Relaxed structures from a DFT study of perovskite SrTiO3 with 2 Nb for Ti and 1 Sr vacancy in 8 formula units; lowest arrangement found, stress-free

They can include metastable forms, forms that only their symmetry keeps from distorting, and reference structures, such as a clean host or a free molecule. Many lattices were held, and may come from another functional. Learned potentials proposed many of the starting structures, and made any amorphous part.

A crystal, started in the perovskite structure (2 Nb, 24 O, 7 Sr and 6 Ti atoms), loosely relaxed in PBEsol with the lattice free:
39
Lattice="7.7886 -0.001 0.0106 -0.001 7.8717 0.0001 0.0106 0.0001 7.7799" pbc="T T T"
O 6.18 1.965 0.025
O 1.961 5.908 0.023
O 5.832 5.968 0.017
O 3.901 1.885 1.716
Nb 1.998 1.984 1.887
Ti 5.787 5.782 1.909
O 0.007 5.894 1.897
Ti 1.941 5.873 1.889
O 1.911 7.863 1.927
O 5.873 0.039 1.962
Ti 5.868 1.898 1.971
O 5.883 3.944 2.031
O 1.907 3.932 2.054
O 3.893 5.981 2.081
O 7.781 1.971 2.269
O 2.238 1.91 3.905
O 5.547 1.97 3.898
Sr 3.87 4.012 3.888
Sr 7.77 4.014 3.896
O 1.879 5.925 3.904
O 5.924 5.934 3.917
Sr 3.89 7.808 3.892
Sr 7.782 7.785 3.887
O 0.008 1.938 5.535
O 1.907 3.89 5.747
O 3.911 5.95 5.735
Ti 1.914 2.045 5.811
O 5.893 3.933 5.786
Ti 1.929 5.942 5.82
Ti 5.787 5.874 5.839
Nb 5.777 1.983 5.899
O 0.008 5.863 5.914
O 1.923 7.835 5.878
O 5.883 7.864 5.859
O 3.882 1.85 6.084
O 1.605 1.96 7.774
Sr 7.785 4.018 7.778
Sr 3.886 7.705 7.782
Sr 7.782 7.767 7.778

A crystal, started in the perovskite structure (Nb2Sr7Ti6O24), relaxed in PBEsol with the lattice free:
{"group": "P2", "cell": {"a": 7.765, "b": 7.894, "c": 7.783, "beta": 90.13}, "sites": [["Nb", "2e", 0.2415, 0.2461, 0.2413], ["O", "2e", 0.0003, 0.7531, 0.2496], ["O", "2e", 0.0018, 0.2469, 0.7035], ["O", "2e", 0.2171, 0.2385, 0.9983], ["O", "2e", 0.243, 0.7471, 0.4996], ["O", "2e", 0.2476, 0.997, 0.2526], ["O", "2e", 0.2488, 0.001, 0.7479], ["O", "2e", 0.2597, 0.497, 0.2576], ["O", "2e", 0.2605, 0.4972, 0.7427], ["O", "2e", 0.2636, 0.7544, 0.0006], ["O", "2e", 0.2912, 0.2452, 0.5006], ["O", "2e", 0.4992, 0.7515, 0.2581], ["O", "2e", 0.4994, 0.2456, 0.7894], ["Sr", "1a", 0, 0.9715, 0], ["Sr", "1b", 0, 0.5036, 0.5], ["Sr", "1b", 0, 0.9794, 0.5], ["Sr", "1c", 0.5, 0.5014, 0], ["Sr", "1c", 0.5, 0.9841, 0], ["Sr", "1d", 0.5, 0.502, 0.5], ["Sr", "1d", 0.5, 0.9802, 0.5], ["Ti", "2e", 0.2464, 0.7286, 0.754], ["Ti", "2e", 0.2485, 0.7393, 0.2483], ["Ti", "2e", 0.2535, 0.2351, 0.7445]]}

A crystal, started in the perovskite structure (Nb2Sr7Ti6O24), relaxed in r2SCAN+rVV10 with the lattice free:
{"group": "P2", "cell": {"a": 7.781, "b": 7.897, "c": 7.799, "beta": 90.14}, "sites": [["Nb", "2e", 0.241, 0.2471, 0.2408], ["O", "2e", 0.0002, 0.7525, 0.2508], ["O", "2e", 0.0017, 0.2457, 0.706], ["O", "2e", 0.2194, 0.2391, 0.9983], ["O", "2e", 0.2445, 0.7471, 0.4994], ["O", "2e", 0.2478, 0.9968, 0.2517], ["O", "2e", 0.2491, 0.001, 0.7486], ["O", "2e", 0.259, 0.4969, 0.2578], ["O", "2e", 0.2598, 0.497, 0.7426], ["O", "2e", 0.2622, 0.7535, 0.0005], ["O", "2e", 0.2881, 0.2448, 0.5007], ["O", "2e", 0.499, 0.7503, 0.2565], ["O", "2e", 0.4994, 0.2455, 0.7863], ["Sr", "1a", 0, 0.9728, 0], ["Sr", "1b", 0, 0.5036, 0.5], ["Sr", "1b", 0, 0.9803, 0.5], ["Sr", "1c", 0.5, 0.5018, 0], ["Sr", "1c", 0.5, 0.9844, 0], ["Sr", "1d", 0.5, 0.5021, 0.5], ["Sr", "1d", 0.5, 0.9809, 0.5], ["Ti", "2e", 0.2457, 0.7287, 0.7546], ["Ti", "2e", 0.2486, 0.7401, 0.2484], ["Ti", "2e", 0.2537, 0.2355, 0.7444]]}

A crystal, started in the perovskite structure (Nb2Sr7Ti6O24), relaxed in LDA with the lattice free:
{"group": "P2", "cell": {"a": 7.694, "b": 7.819, "c": 7.712, "beta": 90.16}, "sites": [["Nb", "2e", 0.2424, 0.2468, 0.2426], ["O", "2e", 0.0002, 0.7529, 0.2489], ["O", "2e", 0.0023, 0.2468, 0.7002], ["O", "2e", 0.2141, 0.2361, 0.9975], ["O", "2e", 0.242, 0.7461, 0.4996], ["O", "2e", 0.2473, 0.9959, 0.2532], ["O", "2e", 0.2487, 0.9995, 0.7468], ["O", "2e", 0.2605, 0.4971, 0.2573], ["O", "2e", 0.2613, 0.4957, 0.7426], ["O", "2e", 0.2651, 0.7547, 0.0005], ["O", "2e", 0.2944, 0.2446, 0.5002], ["O", "2e", 0.4994, 0.2447, 0.7926], ["O", "2e", 0.4994, 0.7516, 0.2594], ["Sr", "1a", 0, 0.9722, 0], ["Sr", "1b", 0, 0.5052, 0.5], ["Sr", "1b", 0, 0.9796, 0.5], ["Sr", "1c", 0.5, 0.5027, 0], ["Sr", "1c", 0.5, 0.9849, 0], ["Sr", "1d", 0.5, 0.5034, 0.5], ["Sr", "1d", 0.5, 0.9809, 0.5], ["Ti", "2e", 0.247, 0.7304, 0.7535], ["Ti", "2e", 0.2482, 0.7407, 0.2479], ["Ti", "2e", 0.2524, 0.2366, 0.746]]}
